Relaxed structures from a DFT study of gaseous Si(O)H2; name: dihydridooxosilicon

They can include metastable forms and fragments. An ion may have rearranged or come apart. Learned potentials proposed many of the starting structures.

The neutral form of Si(O)H2 (2 H, 1 O and 1 Si atoms, singlet), relaxed in ωB97X-D3(BJ):
4
pbc="F F F"
Si 0.006 0.021 -0.03
O 0.228 0.891 -1.25
H 1.037 -0.247 0.999
H -1.271 -0.664 0.281

The cation of Si(O)H2 (2 H, 1 O and 1 Si atoms, charge +1, doublet), relaxed in ωB97X-D3(BJ):
4
pbc="F F F"
Si -0.015 -0.045 0.078
O 0.239 0.77 -1.287
H 1.173 -0.228 0.923
H -1.397 -0.497 0.286

The anion of Si(O)H2 (2 H, 1 O and 1 Si atoms, charge -1, doublet), relaxed in ωB97X-D3(BJ):
4
pbc="F F F"
Si 0.095 -0.273 -0.192
O 0.229 0.838 -1.292
H 0.971 -0.11 1.055
H -1.295 -0.455 0.429
